Relaxed crystal structures

CsCeSiSe4 (P212121), relaxed in r2SCAN:
{"group": "P2_12_12_1", "cell": {"a": 6.804, "b": 7.135, "c": 18.56}, "sites": [["Cs", "4a", -0.0134, 0.0068, 0.0326], ["Ce", "4a", 0.2099, 0.5229, 0.7257], ["Si", "4a", 0.214, 0.0166, 0.3357], ["Se", "4a", 0.0479, 0.5129, 0.0902], ["Se", "4a", 0.068, 0.7484, 0.8581], ["Se", "4a", 0.1058, 0.2506, 0.85], ["Se", "4a", 0.1183, 0.0638, 0.2197]]}
